Relaxed surfaces of HfTi2O6 (C2/m)

Miller indices refer to the conventional cell with roughly a = 10.7 Å, b = 3.9 Å, c = 11.6 Å, beta = 111.3°. A slab's termination, or an adsorbate's site, needn't be the most stable one. Unless it was free, the lattice is the bulk crystal's, which may come from another functional.

A (110) slab with H2O added as an adsorbate (2 H, 12 Hf, 73 O and 24 Ti atoms), relaxed in r2SCAN with the first 36 atoms held:
111
Lattice="-11.3228 0 0 -3.7603 -10.8257 0 0 0 24.6417" pbc="T T F"
O -13.791 -10.304 6.136
O -8.13 -10.304 6.136
O -12.456 -6.619 6.43
O -6.795 -6.619 6.43
O -11.232 -3.199 6.416
O -5.571 -3.199 6.418
O -8.529 -2.193 6.937
O -2.868 -2.192 6.938
O -11.073 -9.161 6.954
O -5.412 -9.161 6.954
Hf -8.415 -0.126 6.983
Hf -2.754 -0.126 6.983
O -9.788 -5.613 7.088
O -4.126 -5.614 7.089
Ti -10.951 -7.187 7.286
Ti -5.289 -7.187 7.286
Ti -9.696 -3.701 7.3
Ti -4.035 -3.701 7.301
Hf -9.252 -9.853 7.708
Hf -3.59 -9.853 7.707
O -9.022 -7.824 7.748
O -3.361 -7.824 7.749
O -6.509 -0.837 7.655
O -0.847 -0.837 7.653
Ti -7.954 -6.256 7.824
Ti -2.293 -6.256 7.824
O -7.779 -4.354 7.839
O -2.117 -4.354 7.837
Ti -6.709 -2.752 7.776
Ti -1.047 -2.753 7.775
O -13.098 -10.594 8.639
O -7.436 -10.594 8.639
O -11.863 -6.911 8.788
O -6.202 -6.911 8.788
O -10.629 -3.328 8.781
O -4.967 -3.33 8.782
O -9.63 -9.768 9.826
O -3.933 -9.772 9.787
O -8.292 -6.153 9.887
O -2.632 -6.157 9.875
O -7.056 -2.586 9.864
O -1.395 -2.587 9.853
Hf -13.478 -10.463 10.64
Hf -7.904 -10.444 10.677
O -6.865 -8.66 10.824
Ti -12.292 -6.737 10.776
Ti -6.639 -6.721 10.782
O -11.232 -5.108 10.833
O -5.576 -5.11 10.832
Ti -11.047 -3.213 10.754
Ti -5.383 -3.209 10.757
O -9.96 -1.644 10.822
O -4.316 -1.639 10.831
O -12.518 -8.66 10.85
O -10.444 -7.329 11.341
O -4.779 -7.339 11.318
O -9.169 -3.869 11.297
O -3.509 -3.863 11.293
O -2.24 -0.315 11.299
Hf -5.012 -9.352 11.431
Ti -9.365 -5.761 11.387
Ti -3.7 -5.756 11.373
Ti -8.105 -2.253 11.372
Ti -2.448 -2.234 11.353
O -7.891 -0.319 11.355
Hf -10.672 -9.336 11.612
O -14.57 -10.059 12.305
O -13.346 -6.367 12.267
O -7.682 -6.388 12.288
O -12.114 -2.807 12.251
O -6.441 -2.823 12.267
O -8.891 -10.026 12.388
O -4.119 -5.645 13.337
O -9.757 -5.625 13.362
O -8.542 -2.118 13.356
O -2.885 -2.046 13.351
O -5.373 -9.268 13.518
O -11.069 -9.219 13.613
Hf -3.472 -9.966 14.292
Ti -2.335 -6.255 14.332
O -12.621 -4.616 14.268
O -6.961 -4.626 14.319
Ti -6.777 -2.716 14.324
Ti -1.139 -2.723 14.316
O -13.845 -8.159 14.385
Ti -8.029 -6.191 14.363
O -11.408 -1.138 14.41
O -5.724 -1.137 14.446
Hf -9.332 -9.92 14.494
O -8.189 -8.154 14.492
Ti -10.716 -5.273 14.838
Ti -5.013 -5.283 14.832
Ti -9.449 -1.813 14.858
Ti -3.795 -1.77 14.853
O -4.942 -3.365 15.033
O -13.059 -10.698 15.084
Hf -6.366 -8.843 15.101
O -10.639 -3.361 15.074
O -7.404 -10.623 15.22
O -11.87 -6.761 15.185
O -6.191 -6.796 15.193
Hf -12.072 -8.82 15.511
O -9.168 -5.78 15.722
O -3.489 -5.816 15.698
O -7.943 -2.367 15.718
O -2.299 -2.364 15.711
O -10.332 -9.454 16.119
O -4.587 -9.336 16.058
H -3.917 -8.974 16.673
O -13.263 -8.693 17.122
H -13.079 -8.844 18.049

A (110) slab with H2O added as an adsorbate (2 H, 12 Hf, 73 O and 24 Ti atoms), relaxed in r2SCAN with the first 36 atoms held:
111
Lattice="-11.3228 0 0 -3.7603 -10.8257 0 0 0 24.6417" pbc="T T F"
O -13.791 -10.304 6.136
O -8.13 -10.304 6.136
O -12.456 -6.619 6.43
O -6.795 -6.619 6.43
O -11.232 -3.199 6.416
O -5.571 -3.199 6.418
O -8.529 -2.193 6.937
O -2.868 -2.192 6.938
O -11.073 -9.161 6.954
O -5.412 -9.161 6.954
Hf -8.415 -0.126 6.983
Hf -2.754 -0.126 6.983
O -9.788 -5.613 7.088
O -4.126 -5.614 7.089
Ti -10.951 -7.187 7.286
Ti -5.289 -7.187 7.286
Ti -9.696 -3.701 7.3
Ti -4.035 -3.701 7.301
Hf -9.252 -9.853 7.708
Hf -3.59 -9.853 7.707
O -9.022 -7.824 7.748
O -3.361 -7.824 7.749
O -6.509 -0.837 7.655
O -0.847 -0.837 7.653
Ti -7.954 -6.256 7.824
Ti -2.293 -6.256 7.824
O -7.779 -4.354 7.839
O -2.117 -4.354 7.837
Ti -6.709 -2.752 7.776
Ti -1.047 -2.753 7.775
O -13.098 -10.594 8.639
O -7.436 -10.594 8.639
O -11.863 -6.911 8.788
O -6.202 -6.911 8.788
O -10.629 -3.328 8.781
O -4.967 -3.33 8.782
O -9.624 -9.769 9.821
O -3.935 -9.772 9.783
O -8.293 -6.15 9.892
O -2.633 -6.156 9.87
O -7.06 -2.586 9.867
O -1.395 -2.589 9.853
Hf -13.498 -10.462 10.654
Hf -7.885 -10.449 10.676
O -12.519 -8.659 10.846
O -6.867 -8.659 10.82
Ti -12.288 -6.734 10.767
Ti -6.641 -6.728 10.785
O -11.224 -5.111 10.826
O -5.578 -5.109 10.834
Ti -11.045 -3.216 10.753
Ti -5.389 -3.21 10.759
O -9.958 -1.65 10.821
O -4.32 -1.64 10.837
O -10.443 -7.333 11.335
O -4.778 -7.335 11.314
O -9.169 -3.87 11.322
O -3.51 -3.863 11.286
O -2.238 -0.319 11.297
Hf -5.004 -9.351 11.443
Ti -9.36 -5.762 11.397
Ti -3.703 -5.755 11.364
Ti -8.106 -2.251 11.377
Ti -2.447 -2.239 11.354
O -7.893 -0.317 11.351
Hf -10.665 -9.342 11.561
O -12.115 -2.823 12.249
O -14.584 -10.065 12.309
O -13.343 -6.352 12.256
O -7.682 -6.392 12.294
O -6.449 -2.83 12.27
O -8.899 -10.026 12.381
O -4.108 -5.633 13.344
O -9.771 -5.655 13.372
O -8.537 -2.081 13.371
O -2.878 -2.062 13.353
O -5.402 -9.251 13.493
O -11.069 -9.213 13.591
O -13.825 -8.161 14.307
Ti -2.34 -6.264 14.296
O -12.605 -4.634 14.273
O -6.945 -4.635 14.324
Ti -6.774 -2.731 14.334
Ti -1.12 -2.734 14.309
Hf -3.542 -9.96 14.354
Ti -8.02 -6.231 14.377
O -11.375 -1.159 14.382
O -5.707 -1.155 14.432
Hf -9.27 -9.936 14.479
O -8.201 -8.152 14.519
Ti -5.012 -5.293 14.842
Ti -10.704 -5.282 14.852
Ti -9.448 -1.804 14.872
Ti -3.78 -1.787 14.86
O -10.617 -3.371 15.075
O -4.93 -3.38 15.062
O -13.095 -10.663 15.194
O -7.403 -10.643 15.215
Hf -6.293 -8.868 15.154
O -11.884 -6.777 15.237
O -6.188 -6.8 15.196
Hf -12.021 -8.85 15.336
O -3.48 -5.876 15.705
O -9.161 -5.787 15.733
O -7.937 -2.372 15.725
O -2.273 -2.373 15.708
O -4.588 -9.39 15.99
O -10.351 -9.494 16.076
H -14.375 -8.838 16.924
O -13.484 -8.445 17.098
H -13.668 -7.496 17.156

A (110) slab with NH3 added as an adsorbate (3 H, 12 Hf, 1 N, 72 O and 24 Ti atoms), relaxed in r2SCAN with the first 36 atoms held:
112
Lattice="-11.3228 0 0 -3.7603 -10.8257 0 0 0 24.6417" pbc="T T F"
O -13.791 -10.304 6.136
O -8.13 -10.304 6.136
O -12.456 -6.619 6.43
O -6.795 -6.619 6.43
O -11.232 -3.199 6.416
O -5.571 -3.199 6.418
O -8.529 -2.193 6.937
O -2.868 -2.192 6.938
O -11.073 -9.161 6.954
O -5.412 -9.161 6.954
Hf -8.415 -0.126 6.983
Hf -2.754 -0.126 6.983
O -9.788 -5.613 7.088
O -4.126 -5.614 7.089
Ti -10.951 -7.187 7.286
Ti -5.289 -7.187 7.286
Ti -9.696 -3.701 7.3
Ti -4.035 -3.701 7.301
Hf -9.252 -9.853 7.708
Hf -3.59 -9.853 7.707
O -9.022 -7.824 7.748
O -3.361 -7.824 7.749
O -6.509 -0.837 7.655
O -0.847 -0.837 7.653
Ti -7.954 -6.256 7.824
Ti -2.293 -6.256 7.824
O -7.779 -4.354 7.839
O -2.117 -4.354 7.837
Ti -6.709 -2.752 7.776
Ti -1.047 -2.753 7.775
O -13.098 -10.594 8.639
O -7.436 -10.594 8.639
O -11.863 -6.911 8.788
O -6.202 -6.911 8.788
O -10.629 -3.328 8.781
O -4.967 -3.33 8.782
O -9.586 -9.773 9.777
O -3.946 -9.766 9.803
O -7.06 -2.607 9.837
O -1.42 -2.598 9.837
O -8.301 -6.151 9.901
O -2.636 -6.135 9.908
Hf -7.836 -10.454 10.665
Hf -13.531 -10.446 10.678
Ti -11.055 -3.211 10.743
O -12.516 -8.662 10.801
O -6.848 -8.653 10.814
Ti -12.328 -6.726 10.806
Ti -6.662 -6.714 10.772
Ti -5.39 -3.23 10.753
O -10.002 -1.628 10.839
O -4.314 -1.641 10.818
O -11.264 -5.101 10.878
O -5.606 -5.098 10.876
O -7.887 -0.33 11.224
O -4.78 -7.317 11.331
O -9.188 -3.858 11.256
O -3.527 -3.871 11.343
Ti -8.12 -2.238 11.318
Ti -2.465 -2.243 11.333
O -2.221 -0.306 11.315
Hf -10.655 -9.349 11.421
O -10.453 -7.33 11.374
Ti -9.392 -5.75 11.432
Hf -4.994 -9.323 11.483
Ti -3.677 -5.781 11.453
O -12.136 -2.758 12.233
O -6.484 -2.799 12.246
O -8.893 -9.999 12.332
O -13.387 -6.447 12.296
O -7.695 -6.419 12.298
O -14.555 -9.958 12.387
O -8.592 -2.044 13.316
O -2.935 -2.012 13.34
O -11.141 -9.482 13.419
O -9.72 -5.543 13.374
O -5.445 -9.185 13.519
O -4.116 -5.678 13.465
O -12.773 -4.55 14.089
Ti -1.19 -2.681 14.249
Ti -8.122 -6.232 14.305
O -6.999 -4.621 14.253
Ti -6.856 -2.688 14.28
Hf -9.293 -9.957 14.393
O -5.78 -1.151 14.397
O -11.46 -1.113 14.394
Hf -3.659 -9.902 14.479
O -8.303 -8.13 14.455
O -11.732 -6.933 14.551
Ti -2.19 -6.154 14.579
O -13.974 -8.093 14.758
Ti -5.21 -5.245 14.768
Ti -9.529 -1.779 14.805
Ti -3.844 -1.789 14.847
Hf -12.039 -8.909 15.012
Ti -10.741 -5.263 14.96
O -5.027 -3.352 15.049
O -10.709 -3.349 15.007
O -13.156 -10.67 15.158
O -7.491 -10.642 15.188
Hf -6.405 -8.838 15.156
O -6.287 -6.778 15.208
O -8.031 -2.368 15.673
O -2.354 -2.401 15.696
O -9.226 -5.803 15.755
O -10.426 -9.41 15.948
O -3.689 -5.687 15.922
O -4.824 -9.515 16.04
N -12.36 -5.499 16.369
H -3.431 -5.332 16.774
H -12.686 -4.641 16.809
H -12.201 -6.182 17.106

A (110) slab with NH3 added as an adsorbate (3 H, 12 Hf, 1 N, 72 O and 24 Ti atoms), relaxed in r2SCAN with the first 36 atoms held:
112
Lattice="-11.3228 0 0 -3.7603 -10.8257 0 0 0 24.6417" pbc="T T F"
O -13.791 -10.304 6.136
O -8.13 -10.304 6.136
O -12.456 -6.619 6.43
O -6.795 -6.619 6.43
O -11.232 -3.199 6.416
O -5.571 -3.199 6.418
O -8.529 -2.193 6.937
O -2.868 -2.192 6.938
O -11.073 -9.161 6.954
O -5.412 -9.161 6.954
Hf -8.415 -0.126 6.983
Hf -2.754 -0.126 6.983
O -9.788 -5.613 7.088
O -4.126 -5.614 7.089
Ti -10.951 -7.187 7.286
Ti -5.289 -7.187 7.286
Ti -9.696 -3.701 7.3
Ti -4.035 -3.701 7.301
Hf -9.252 -9.853 7.708
Hf -3.59 -9.853 7.707
O -9.022 -7.824 7.748
O -3.361 -7.824 7.749
O -6.509 -0.837 7.655
O -0.847 -0.837 7.653
Ti -7.954 -6.256 7.824
Ti -2.293 -6.256 7.824
O -7.779 -4.354 7.839
O -2.117 -4.354 7.837
Ti -6.709 -2.752 7.776
Ti -1.047 -2.753 7.775
O -13.098 -10.594 8.639
O -7.436 -10.594 8.639
O -11.863 -6.911 8.788
O -6.202 -6.911 8.788
O -10.629 -3.328 8.781
O -4.967 -3.33 8.782
O -9.619 -9.77 9.814
O -3.937 -9.774 9.785
O -8.294 -6.15 9.888
O -2.633 -6.153 9.876
O -7.06 -2.587 9.862
O -1.398 -2.589 9.852
Hf -13.505 -10.459 10.66
Hf -7.881 -10.45 10.674
O -12.521 -8.658 10.839
O -6.867 -8.658 10.82
Ti -12.296 -6.734 10.773
Ti -6.643 -6.728 10.783
O -11.234 -5.11 10.833
O -5.581 -5.108 10.836
Ti -11.05 -3.215 10.753
Ti -5.39 -3.211 10.757
O -9.968 -1.646 10.827
O -4.32 -1.641 10.835
O -10.444 -7.332 11.328
O -4.78 -7.334 11.309
O -9.173 -3.868 11.307
O -3.513 -3.865 11.292
O -7.894 -0.318 11.337
O -2.237 -0.318 11.301
Hf -5.003 -9.348 11.448
Ti -9.364 -5.761 11.389
Ti -3.704 -5.757 11.371
Ti -8.11 -2.249 11.367
Ti -2.45 -2.24 11.352
Hf -10.665 -9.342 11.542
O -14.579 -10.042 12.324
O -13.352 -6.369 12.269
O -7.689 -6.39 12.291
O -12.123 -2.822 12.25
O -6.456 -2.827 12.265
O -8.9 -10.026 12.373
O -4.122 -5.639 13.347
O -9.776 -5.641 13.363
O -8.548 -2.08 13.359
O -2.889 -2.058 13.35
O -5.413 -9.234 13.489
O -11.076 -9.219 13.565
Ti -2.362 -6.242 14.323
O -12.627 -4.621 14.282
O -6.963 -4.628 14.318
Ti -6.791 -2.724 14.325
Ti -1.139 -2.723 14.309
Hf -3.569 -9.952 14.381
O -13.867 -8.148 14.399
Ti -8.037 -6.226 14.37
O -11.392 -1.153 14.381
O -5.727 -1.15 14.422
Hf -9.287 -9.935 14.464
O -8.229 -8.143 14.51
Ti -10.715 -5.27 14.838
Ti -5.037 -5.283 14.836
Ti -9.462 -1.795 14.856
Ti -3.799 -1.781 14.853
Hf -6.321 -8.862 15.143
O -10.633 -3.361 15.071
O -4.952 -3.37 15.056
O -13.104 -10.663 15.183
O -7.427 -10.64 15.203
O -11.884 -6.767 15.212
O -6.208 -6.793 15.198
Hf -12.028 -8.839 15.31
O -9.179 -5.778 15.728
O -3.502 -5.824 15.711
O -7.956 -2.363 15.718
O -2.294 -2.36 15.709
O -4.655 -9.436 15.994
O -10.364 -9.493 16.068
H -14.257 -8.823 17.13
N -13.293 -8.521 17.303
H -13.347 -7.535 17.541
H -12.956 -9.017 18.121

A (110) slab (12 Hf, 72 O and 24 Ti atoms), relaxed in r2SCAN with the first 36 atoms held:
108
Lattice="-11.3228 0 0 -3.7603 -10.8257 0 0 0 24.6417" pbc="T T F"
O -13.791 -10.304 6.136
O -8.13 -10.304 6.136
O -12.456 -6.619 6.43
O -6.795 -6.619 6.43
O -11.232 -3.199 6.416
O -5.571 -3.199 6.418
O -8.529 -2.193 6.937
O -2.868 -2.192 6.938
O -11.073 -9.161 6.954
O -5.412 -9.161 6.954
Hf -8.415 -0.126 6.983
Hf -2.754 -0.126 6.983
O -9.788 -5.613 7.088
O -4.126 -5.614 7.089
Ti -10.951 -7.187 7.286
Ti -5.289 -7.187 7.286
Ti -9.696 -3.701 7.3
Ti -4.035 -3.701 7.301
Hf -9.252 -9.853 7.708
Hf -3.59 -9.853 7.707
O -9.022 -7.824 7.748
O -3.361 -7.824 7.749
O -6.509 -0.837 7.655
O -0.847 -0.837 7.653
Ti -7.954 -6.256 7.824
Ti -2.293 -6.256 7.824
O -7.779 -4.354 7.839
O -2.117 -4.354 7.837
Ti -6.709 -2.752 7.776
Ti -1.047 -2.753 7.775
O -13.098 -10.594 8.639
O -7.436 -10.594 8.639
O -11.863 -6.911 8.788
O -6.202 -6.911 8.788
O -10.629 -3.328 8.781
O -4.967 -3.33 8.782
O -9.606 -9.774 9.794
O -3.944 -9.774 9.793
O -8.294 -6.148 9.886
O -2.632 -6.149 9.885
O -7.063 -2.589 9.858
O -1.401 -2.589 9.857
Hf -13.521 -10.457 10.67
Hf -7.86 -10.457 10.671
O -12.526 -8.658 10.827
O -6.864 -8.658 10.825
Ti -12.307 -6.727 10.781
Ti -6.646 -6.727 10.782
O -11.244 -5.107 10.84
O -5.583 -5.107 10.841
Ti -11.056 -3.213 10.754
Ti -5.394 -3.214 10.756
O -9.978 -1.644 10.833
O -4.318 -1.643 10.836
O -10.443 -7.331 11.31
O -4.78 -7.331 11.31
O -9.177 -3.867 11.304
O -3.515 -3.867 11.301
O -7.896 -0.316 11.32
O -2.233 -0.317 11.315
Ti -9.366 -5.76 11.388
Ti -3.705 -5.76 11.386
Ti -8.114 -2.248 11.362
Ti -2.452 -2.247 11.36
Hf -10.66 -9.343 11.472
Hf -4.998 -9.343 11.471
O -14.576 -10.027 12.349
O -8.914 -10.024 12.35
O -13.358 -6.385 12.285
O -7.697 -6.386 12.286
O -12.128 -2.825 12.257
O -6.466 -2.826 12.258
O -9.792 -5.646 13.363
O -4.13 -5.642 13.36
O -8.557 -2.064 13.357
O -2.896 -2.062 13.356
O -11.083 -9.206 13.505
O -5.424 -9.209 13.503
O -12.642 -4.621 14.304
O -6.982 -4.62 14.306
Ti -6.806 -2.719 14.321
Ti -1.145 -2.718 14.32
Hf -9.268 -9.946 14.436
Hf -3.607 -9.947 14.434
Ti -8.052 -6.223 14.368
Ti -2.389 -6.222 14.364
O -11.398 -1.151 14.395
O -5.737 -1.151 14.395
O -13.912 -8.136 14.486
O -8.251 -8.137 14.492
Ti -10.725 -5.273 14.844
Ti -5.062 -5.273 14.842
Ti -9.471 -1.787 14.858
Ti -3.81 -1.787 14.857
O -10.633 -3.361 15.056
O -4.973 -3.361 15.056
O -13.109 -10.639 15.189
O -7.447 -10.639 15.189
Hf -12.006 -8.849 15.16
Hf -6.344 -8.849 15.159
O -11.892 -6.781 15.205
O -6.23 -6.781 15.202
O -9.189 -5.775 15.727
O -3.527 -5.776 15.724
O -7.965 -2.354 15.714
O -2.304 -2.356 15.713
O -10.391 -9.497 16.007
O -4.727 -9.494 16.006
